Relaxed surfaces of LaZr2N4 (Pnma)

Miller indices refer to the conventional cell with roughly a = 10.0 Å, b = 3.3 Å, c = 11.7 Å. A slab's termination, or an adsorbate's site, needn't be the most stable one. Unless it was free, the lattice is the bulk crystal's, which may come from another functional.

A (110) slab (16 La, 64 N and 32 Zr atoms), relaxed in r2SCAN with the first 40 atoms held:
112
Lattice="10.4401 0 0 0 11.6438 0 0 0 28.266" pbc="T T F"
Zr 10.388 1.226 12.018
Zr 10.369 7.104 12.012
N 10.354 10.741 12.007
N 5.568 0.245 12.153
N 6.403 3.893 12.433
La 1.528 4.044 12.549
La 6.793 7.6 12.564
N 1.918 7.751 12.68
N 2.753 11.399 12.961
N 8.407 0.903 13.107
Zr 8.392 4.54 13.102
Zr 8.373 10.418 13.095
N 3.739 2.524 13.292
N 9.273 8.346 13.398
Zr 4.638 4.596 13.594
N 4.604 6.725 13.583
Zr 4.619 10.362 13.588
N 10.258 5.577 13.729
N 0.653 1.929 14.009
La 6.218 1.778 14.125
La 1.044 9.866 14.141
N 6.608 9.714 14.257
N 7.443 6.067 14.537
Zr 2.643 1.282 14.678
N 2.657 4.919 14.683
Zr 2.623 7.047 14.672
N 8.429 3.298 14.868
N 3.523 9.12 14.974
Zr 9.328 1.226 15.171
Zr 9.309 7.104 15.164
N 9.295 10.741 15.159
N 4.508 0.245 15.305
N 5.343 3.893 15.586
La 0.468 4.044 15.702
La 5.734 7.6 15.717
N 0.859 7.751 15.833
N 1.693 11.399 16.113
Zr 7.314 10.418 16.248
N 7.347 0.903 16.259
Zr 7.333 4.54 16.254
N 5.195 10.783 6.564
N 5.532 9.711 6.859
La 8.836 4.188 7.217
N 5.875 8.623 7.181
N 9.555 6.184 8.089
Zr 3.839 0.359 8.304
N 0.187 3.396 8.292
N 4.773 5.199 8.517
Zr 4.666 7.167 8.599
N 1.892 11.585 8.578
Zr 0.93 6.875 9.007
Zr 0.665 1.533 9.093
N 7.606 3.948 9.266
La 2.949 3.975 9.342
La 8.077 7.504 9.256
N 4.387 10.433 9.308
N 2.911 7.563 9.467
N 4.279 1.902 9.575
N 9.41 0.762 9.916
N 10.424 8.367 9.956
Zr 9.515 4.525 10.132
Zr 9.57 10.344 10.249
N 5.792 6.987 10.28
Zr 5.959 4.898 10.354
N 0.903 5.593 10.55
La 2.401 9.809 10.53
La 7.381 1.933 10.81
Zr 5.756 10.358 10.771
N 1.594 2.061 10.898
N 7.776 9.696 10.924
N 8.474 6.113 11.226
N 3.84 4.927 11.414
Zr 3.624 1.288 11.695
N 9.411 3.249 11.679
Zr 3.624 7.023 11.662
N 4.625 9.099 11.829
N 2.637 2.545 16.437
Zr 3.638 4.621 16.604
N 8.29 8.395 16.587
Zr 3.637 10.356 16.571
N 3.422 6.717 16.852
N 9.227 5.531 17.04
N 9.926 1.948 17.342
N 5.667 9.582 17.368
Zr 1.505 1.286 17.495
La 10.32 9.711 17.456
La 4.861 1.835 17.736
N 6.358 6.051 17.716
Zr 1.302 6.746 17.912
Zr 8.131 1.3 18.017
N 1.469 4.657 17.986
Zr 8.186 7.119 18.134
N 7.278 3.277 18.31
N 8.291 10.882 18.35
N 2.982 9.742 18.691
N 4.351 4.081 18.799
La 4.312 7.669 18.924
N 2.875 1.211 18.958
La 9.624 4.14 19.01
N 10.096 7.696 19
Zr 6.596 10.111 19.173
Zr 6.332 4.768 19.259
N 5.37 0.059 19.688
Zr 2.596 4.477 19.667
N 2.488 6.444 19.749
N 7.074 8.248 19.974
Zr 3.422 11.285 19.962
N 8.146 5.46 20.177
La 8.866 7.456 21.049
N 1.387 3.021 21.085
N 1.729 1.933 21.407
N 2.066 0.861 21.702

A (110) slab (16 La, 64 N and 32 Zr atoms, net moment 3.5 μB), relaxed in r2SCAN with the first 39 atoms held:
112
Lattice="10.4401 0 0 0 11.6438 0 0 0 27.9701" pbc="T T F"
N 0.108 3.298 11.832
N 5.642 9.12 11.937
Zr 1.007 1.226 12.134
Zr 0.988 7.104 12.127
N 0.974 10.741 12.123
N 6.628 0.245 12.268
N 7.462 3.893 12.549
La 2.587 4.044 12.665
La 7.853 7.6 12.68
N 2.978 7.751 12.796
N 3.812 11.399 13.077
N 9.466 0.903 13.223
Zr 9.452 4.54 13.218
Zr 9.433 10.418 13.211
N 4.798 2.524 13.408
N 10.332 8.346 13.513
Zr 5.697 4.596 13.71
N 5.664 6.725 13.699
Zr 5.678 10.362 13.704
N 0.878 5.577 13.845
N 1.712 1.929 14.125
La 7.277 1.778 14.241
La 2.103 9.866 14.257
N 7.668 9.714 14.373
N 8.503 6.067 14.653
Zr 3.702 1.282 14.794
N 3.717 4.919 14.799
Zr 3.683 7.047 14.788
N 9.488 3.298 14.984
N 4.582 9.12 15.09
Zr 10.388 1.226 15.287
Zr 10.369 7.104 15.28
N 10.354 10.741 15.275
N 5.568 0.245 15.421
N 6.403 3.893 15.702
La 1.528 4.044 15.818
La 6.793 7.6 15.833
N 1.918 7.751 15.949
N 2.753 11.399 16.229
N 7.52 10.906 6.605
N 7.06 0.191 6.998
La 9.642 2.44 7.902
La 3.99 10.159 7.906
N 3.821 1.747 7.975
N 0.18 6.236 8.49
Zr 5.608 1.368 8.62
N 1.083 3.171 8.59
N 5.645 5.19 8.558
N 6.877 8.922 8.608
Zr 5.771 7.228 8.806
N 2.15 10.779 9.034
Zr 2.045 1.276 9.129
N 3.899 8.067 9.111
Zr 1.907 7.043 9.161
La 3.715 4.015 9.344
N 8.588 3.67 9.48
La 9.029 7.54 9.461
N 5.166 11.307 9.638
N 10.293 0.816 9.773
Zr 0.092 4.598 10.083
N 5.752 2.596 10.165
N 0.921 8.341 10.307
Zr 0.193 10.431 10.253
Zr 6.783 4.603 10.513
N 2.028 5.606 10.62
N 6.66 6.757 10.603
Zr 6.72 10.187 10.628
N 2.735 1.835 10.962
La 8.406 1.819 11.144
N 8.766 9.79 11.102
La 3.251 9.873 11.131
N 9.53 6.093 11.427
N 4.786 4.901 11.665
Zr 4.809 1.292 11.8
Zr 4.74 6.965 11.844
Zr 8.329 4.471 16.196
Zr 8.404 10.385 16.263
N 8.401 0.893 16.375
N 3.717 2.522 16.618
Zr 4.634 4.518 16.728
N 9.3 8.266 16.805
Zr 4.591 10.396 16.762
N 4.563 6.71 16.858
N 10.323 5.569 17.112
N 0.626 1.975 17.299
N 6.594 9.747 17.498
La 1.025 9.933 17.473
La 6.034 1.727 17.673
N 0.35 6.458 17.804
Zr 2.774 7.01 17.823
N 2.593 4.877 17.903
N 7.372 6.211 17.945
Zr 2.545 1.418 18.087
Zr 9.256 1.194 18.189
N 8.527 3.361 18.186
N 9.267 10.69 18.318
N 3.412 9.065 18.482
N 4.44 0.18 18.61
N 5.394 4.028 18.827
Zr 8.847 7.32 18.856
La 5.52 7.59 19.137
La 0.358 4.053 19.228
N 1.747 11.374 19.242
Zr 7.441 4.628 19.273
Zr 7.526 10.407 19.262
N 7.567 0.838 19.46
Zr 3.58 4.431 19.671
N 2.328 2.806 19.788
Zr 3.405 10.629 19.796
N 3.573 6.455 19.949
N 9.116 5.589 20.017
N 7.583 8.488 20.003

A (410) slab (24 La, 96 N and 48 Zr atoms, net moment 8.9 μB), relaxed in r2SCAN with the first 62 atoms held:
168
Lattice="11.6438 0 0 0 16.5808 0 0 0 27.5503" pbc="T T F"
N 3.298 4.769 11.79
N 2.524 13.059 11.79
La 4.044 0.539 11.904
N 5.577 2.616 11.898
La 1.778 8.83 11.904
N 0.245 10.907 11.898
N 7.751 0.293 12.234
N 9.714 8.584 12.234
N 0.903 6.451 12.315
Zr 4.54 6.46 12.303
Zr 10.418 6.472 12.287
N 4.919 14.741 12.315
Zr 1.282 14.75 12.303
Zr 7.047 14.762 12.287
Zr 7.104 4.215 12.535
N 10.741 4.224 12.523
N 6.725 12.514 12.523
Zr 10.362 12.505 12.535
N 1.929 2.091 12.604
Zr 1.226 4.203 12.551
N 3.893 10.381 12.604
Zr 4.596 12.493 12.551
La 9.866 1.845 12.935
N 6.067 8.058 12.941
La 7.6 10.135 12.935
N 11.399 16.349 12.941
N 8.346 5.906 13.048
N 9.12 14.196 13.048
N 3.298 7.437 13.775
N 2.524 15.728 13.775
La 4.044 3.208 13.889
N 5.577 5.285 13.883
La 1.778 11.498 13.889
N 0.245 13.575 13.883
N 7.751 2.962 14.219
N 9.714 11.252 14.219
Zr 1.282 0.838 14.288
N 4.919 0.829 14.301
Zr 7.047 0.85 14.272
N 0.903 9.119 14.301
Zr 4.54 9.128 14.288
Zr 10.418 9.14 14.272
Zr 1.226 6.871 14.536
Zr 7.104 6.883 14.52
N 10.741 6.892 14.508
Zr 4.596 15.162 14.536
N 6.725 15.183 14.508
Zr 10.362 15.174 14.52
N 1.929 4.759 14.589
N 3.893 13.05 14.589
N 11.399 2.436 14.926
La 9.866 4.513 14.92
N 6.067 10.727 14.926
La 7.6 12.804 14.92
N 9.12 0.284 15.033
N 8.346 8.574 15.033
N 2.524 1.816 15.76
N 3.298 10.106 15.76
La 4.044 5.876 15.874
N 5.577 7.953 15.868
La 1.778 14.167 15.874
N 0.245 16.244 15.868
La 0.648 3.686 7.695
La 5.101 11.778 7.729
N 0.286 6.134 7.786
N 3.163 16.133 7.829
N 5.548 14.207 7.868
N 0.68 1.341 8.336
N 10.051 3.324 8.287
N 7.256 11.434 8.267
N 5.14 9.207 8.389
Zr 1.184 9.599 8.524
Zr 1.122 15.818 8.541
Zr 4.464 1.158 8.557
Zr 10.176 1.23 8.629
Zr 7.235 9.405 8.637
N 10.644 15.528 8.569
La 7.57 4.391 8.713
N 3.792 5.321 8.745
N 7.038 6.806 8.682
Zr 10.491 7.163 8.786
La 10.283 13.066 8.836
N 1.458 13.621 8.819
Zr 6.975 15.431 8.829
N 5.902 2.716 8.883
N 11.529 11.027 8.91
N 8.179 0.527 8.987
Zr 4.972 6.956 9.022
N 9.248 8.766 9.023
N 2.5 10.345 9.742
N 0.341 8.301 9.824
La 3.88 14.383 9.819
N 3.325 2.027 9.872
La 1.858 6.085 9.91
N 5.484 16.508 9.869
N 4.974 12.06 10.127
N 0.832 3.823 10.176
N 7.751 14.216 10.23
Zr 4.467 3.852 10.264
N 9.83 5.956 10.274
Zr 7.166 12.117 10.336
Zr 10.333 3.867 10.41
Zr 1.326 12.045 10.437
Zr 1.211 1.69 10.529
Zr 4.613 9.841 10.512
N 1.781 16.066 10.501
Zr 7.039 1.589 10.603
N 10.647 1.571 10.599
N 6.793 9.792 10.603
Zr 10.352 9.883 10.577
N 5.964 5.507 10.721
N 3.866 7.758 10.651
N 8.215 3.31 10.902
N 11.363 13.635 10.902
La 7.689 7.329 11.043
N 9.201 11.555 10.958
La 9.893 15.681 11.028
Zr 1.158 3.389 16.083
Zr 4.571 11.77 16.122
Zr 10.364 11.738 16.157
N 4.868 3.531 16.317
Zr 7.07 3.46 16.324
N 7.824 5.605 16.309
Zr 1.177 9.515 16.335
N 9.785 13.852 16.32
Zr 4.571 1.197 16.383
Zr 7.102 9.41 16.4
Zr 10.241 1.297 16.478
N 0.836 11.761 16.503
N 1.934 7.5 16.555
N 3.898 15.692 16.592
N 6.699 1.298 16.699
N 10.739 9.509 16.653
La 9.902 7.154 16.769
La 7.704 15.55 16.924
N 9.246 3.134 17.01
N 6.14 13.319 16.995
N 0.027 5.18 17.117
N 8.455 11.233 17.308
Zr 10.941 15.028 17.578
La 4.105 8.81 17.744
N 3.432 12.739 17.81
N 0.358 2.396 17.899
N 5.635 10.512 17.874
La 1.86 0.748 18.045
Zr 4.696 14.492 18.008
N 9.688 16.483 18.048
Zr 1.425 6.402 18.128
N 8.001 8.219 18.136
N 3.165 5.462 18.214
Zr 4.484 3.764 18.307
Zr 10.506 3.94 18.313
Zr 6.881 11.955 18.348
Zr 7.594 5.888 18.405
Zr 1.634 12.22 18.387
N 4.161 1.728 18.542
N 0.916 14.111 18.513
N 6.478 4.054 18.59
N 1.627 9.801 18.843
La 9.443 9.648 18.862
N 6.155 15.568 18.942
N 9.429 5.613 19.014
N 1.394 8.608 19.084
La 6.483 1.192 19.164
N 6.211 6.833 20.317
N 7.8 11.384 20.422
N 5.601 7.274 21.115
N 8.365 10.92 21.304

A (001) slab (8 La, 32 N and 16 Zr atoms, net moment 1.8 μB), relaxed in r2SCAN with the first 22 atoms held:
56
Lattice="6.6519 0 0 0 9.8961 0 0 0 27.2838" pbc="T T F"
Zr 2.494 0.783 11.57
Zr 5.82 0.783 11.57
Zr 0.831 4.185 11.626
Zr 4.157 4.185 11.626
La 2.494 7.398 12.122
La 5.82 7.398 12.122
N 0.831 2.086 12.273
N 4.157 2.086 12.273
N 2.494 4.783 12.868
N 5.82 4.783 12.868
N 2.494 9.731 13.642
N 5.82 9.731 13.642
N 0.831 7.034 14.237
N 4.157 7.034 14.237
La 2.494 2.45 14.388
La 5.82 2.45 14.388
Zr 2.494 5.731 14.94
Zr 5.82 5.731 14.94
Zr 0.831 9.133 14.884
Zr 4.157 9.133 14.884
N 0.831 4.2 15.263
N 4.157 4.2 15.263
N 4.157 4.944 7.975
La 4.157 2.682 8.679
N 2.509 7.832 8.657
N 5.806 7.832 8.657
La 0.831 2.368 8.754
Zr 2.657 5.797 9.143
Zr 5.658 5.797 9.143
Zr 0.831 8.893 9.231
Zr 4.157 9.019 9.195
N 2.463 0.766 9.289
N 5.852 0.766 9.289
N 2.434 3.724 10.022
N 5.881 3.724 10.022
N 0.831 6.143 10.467
N 4.157 6.136 10.553
N 4.157 9.147 11.224
N 0.831 9.114 11.271
N 0.831 1.362 16.04
N 4.157 1.386 16.111
N 2.471 8.56 16.504
N 5.844 8.56 16.504
Zr 0.831 3.19 17.209
Zr 4.157 3.305 17.22
N 2.008 5.609 17.291
N 6.307 5.609 17.291
Zr 2.56 0.612 17.651
Zr 5.754 0.612 17.651
N 0.831 5.472 17.769
La 4.157 7.496 17.754
N 2.525 2.689 18.174
N 5.79 2.689 18.174
La 0.831 7.912 18.352
N 4.157 9.52 18.63
N 0.831 0.065 18.693

A (011) slab (16 La, 64 N and 32 Zr atoms), relaxed in r2SCAN with the first 44 atoms held:
112
Lattice="9.8961 0 0 0 12.1095 0 0 0 28.2196" pbc="T T F"
N 6.154 0.007 11.779
N 8.691 6.062 11.779
N 9.148 0.64 11.959
N 5.696 6.694 11.959
Zr 4.185 1.004 12.063
Zr 0.763 7.059 12.063
N 2.086 1.627 12.241
N 2.862 7.682 12.241
N 7.034 3.514 12.78
N 7.81 9.569 12.78
Zr 9.133 4.137 12.958
Zr 5.711 10.192 12.958
N 4.2 4.502 13.062
N 0.748 10.556 13.062
N 1.205 5.134 13.243
N 3.743 11.189 13.243
Zr 0.783 0.493 13.647
Zr 4.165 6.548 13.647
La 7.398 1.024 13.799
La 7.446 7.079 13.799
N 4.783 1.742 14.004
N 0.166 7.797 14.004
N 9.731 2.486 14.216
N 5.114 8.541 14.216
La 2.45 3.204 14.421
La 2.498 9.258 14.421
Zr 5.731 3.735 14.573
Zr 9.113 9.789 14.573
N 8.691 5.148 14.977
N 6.154 11.203 14.977
N 5.696 5.781 15.157
N 9.148 11.836 15.157
Zr 4.185 0.091 15.261
Zr 0.763 6.145 15.261
N 2.086 0.713 15.439
N 2.862 6.768 15.439
N 7.034 2.601 15.978
N 7.81 8.656 15.978
Zr 9.133 3.224 16.156
Zr 5.711 9.278 16.156
N 4.2 3.588 16.26
N 0.748 9.643 16.26
N 1.205 4.221 16.441
N 3.743 10.275 16.441
N 4.869 1.709 6.686
N 0.079 7.764 6.686
N 4.131 0.814 6.792
N 0.817 6.869 6.792
La 2.223 4.87 7.984
La 2.725 10.925 7.984
Zr 5.668 5.517 8.437
Zr 9.177 11.572 8.437
N 8.969 1.324 8.91
N 5.875 7.379 8.91
Zr 3.978 1.953 8.979
Zr 0.97 8.007 8.979
N 2.156 2.752 9.105
N 2.792 8.807 9.105
N 7.005 4.524 9.599
N 4.036 5.424 9.645
N 1.013 5.989 9.622
N 7.839 10.579 9.599
N 0.912 11.478 9.645
N 3.935 12.044 9.622
Zr 9.002 5.048 10.057
Zr 5.842 11.103 10.057
Zr 0.705 1.438 10.419
Zr 4.243 7.493 10.419
La 7.418 2.021 10.512
La 7.426 8.076 10.512
N 4.797 2.623 10.682
N 0.151 8.678 10.682
N 9.634 3.411 10.951
N 5.21 9.466 10.951
La 2.445 4.146 11.278
La 2.503 10.201 11.278
Zr 5.74 4.617 11.536
Zr 9.104 10.671 11.536
Zr 4.156 5.666 16.683
Zr 0.792 11.721 16.683
La 7.393 0.081 16.941
La 7.451 6.136 16.941
N 4.686 0.817 17.269
N 0.262 6.872 17.269
N 9.745 1.605 17.538
N 5.099 7.659 17.538
La 2.47 2.207 17.708
La 2.478 8.262 17.708
Zr 5.653 2.79 17.8
Zr 9.191 8.845 17.8
Zr 0.894 5.235 18.163
Zr 4.054 11.289 18.163
N 8.884 4.294 18.598
N 5.86 4.859 18.574
N 2.891 5.759 18.62
N 5.961 10.348 18.598
N 8.984 10.914 18.574
N 2.057 11.813 18.62
N 7.104 1.476 19.114
N 7.74 7.531 19.114
Zr 8.926 2.275 19.24
Zr 5.918 8.33 19.24
N 4.021 2.904 19.31
N 0.927 8.959 19.31
Zr 4.229 4.766 19.782
Zr 0.719 10.82 19.782
La 7.673 5.413 20.235
La 7.171 11.467 20.235
N 9.079 3.414 21.427
N 5.765 9.469 21.427
N 9.817 2.519 21.534
N 5.027 8.574 21.534

A (011) slab (16 La, 64 N and 32 Zr atoms, net moment 8 μB), relaxed in r2SCAN with the first 44 atoms held:
112
Lattice="9.8961 0 0 0 12.1095 0 0 0 28.2196" pbc="T T F"
N 6.154 0.007 11.779
N 8.691 6.062 11.779
N 9.148 0.64 11.959
N 5.696 6.694 11.959
Zr 4.185 1.004 12.063
Zr 0.763 7.059 12.063
N 2.086 1.627 12.241
N 2.862 7.682 12.241
N 7.034 3.514 12.78
N 7.81 9.569 12.78
Zr 9.133 4.137 12.958
Zr 5.711 10.192 12.958
N 4.2 4.502 13.062
N 0.748 10.556 13.062
N 1.205 5.134 13.243
N 3.743 11.189 13.243
Zr 0.783 0.493 13.647
Zr 4.165 6.548 13.647
La 7.398 1.024 13.799
La 7.446 7.079 13.799
N 4.783 1.742 14.004
N 0.166 7.797 14.004
N 9.731 2.486 14.216
N 5.114 8.541 14.216
La 2.45 3.204 14.421
La 2.498 9.258 14.421
Zr 5.731 3.735 14.573
Zr 9.113 9.789 14.573
N 8.691 5.148 14.977
N 6.154 11.203 14.977
N 5.696 5.781 15.157
N 9.148 11.836 15.157
Zr 4.185 0.091 15.261
Zr 0.763 6.145 15.261
N 2.086 0.713 15.439
N 2.862 6.768 15.439
N 7.034 2.601 15.978
N 7.81 8.656 15.978
Zr 9.133 3.224 16.156
Zr 5.711 9.278 16.156
N 4.2 3.588 16.26
N 0.748 9.643 16.26
N 1.205 4.221 16.441
N 3.743 10.275 16.441
N 4.148 0.847 6.732
N 0.8 6.901 6.732
N 4.94 1.702 6.837
N 0.008 7.757 6.837
La 2.222 4.871 7.972
La 2.726 10.925 7.972
Zr 5.664 5.527 8.429
Zr 9.18 11.582 8.429
N 8.97 1.329 8.913
N 5.874 7.384 8.913
Zr 3.977 1.933 9
Zr 0.971 7.988 9
N 2.158 2.768 9.093
N 2.79 8.823 9.093
N 7.004 4.528 9.596
N 4.036 5.428 9.638
N 1.025 5.985 9.645
N 7.84 10.583 9.596
N 0.912 11.483 9.638
N 3.923 12.039 9.645
Zr 9.001 5.05 10.057
Zr 5.843 11.104 10.057
Zr 0.705 1.441 10.42
Zr 4.243 7.495 10.42
La 7.419 2.023 10.508
La 7.425 8.078 10.508
N 4.793 2.626 10.683
N 0.155 8.681 10.683
N 9.631 3.411 10.95
N 5.213 9.465 10.95
La 2.445 4.152 11.274
La 2.503 10.207 11.274
Zr 5.743 4.62 11.534
Zr 9.101 10.675 11.534
Zr 4.153 5.663 16.685
Zr 0.795 11.717 16.685
La 7.394 0.076 16.946
La 7.451 6.13 16.946
N 4.683 0.817 17.27
N 0.265 6.872 17.27
N 9.741 1.601 17.536
N 5.103 7.656 17.536
La 2.471 2.205 17.711
La 2.477 8.259 17.711
Zr 5.653 2.787 17.799
Zr 9.191 8.842 17.799
Zr 0.895 5.233 18.163
Zr 4.053 11.288 18.163
N 8.871 4.298 18.575
N 5.86 4.854 18.581
N 2.892 5.755 18.624
N 5.973 10.353 18.575
N 8.984 10.909 18.581
N 2.056 11.809 18.624
N 7.106 1.46 19.126
N 7.738 7.514 19.126
Zr 8.925 2.295 19.22
Zr 5.919 8.35 19.22
N 4.022 2.899 19.307
N 0.926 8.954 19.307
Zr 4.232 4.755 19.791
Zr 0.716 10.81 19.791
La 7.674 5.412 20.248
La 7.171 11.467 20.248
N 9.888 2.526 21.382
N 4.956 8.58 21.382
N 9.096 3.381 21.488
N 5.748 9.436 21.488
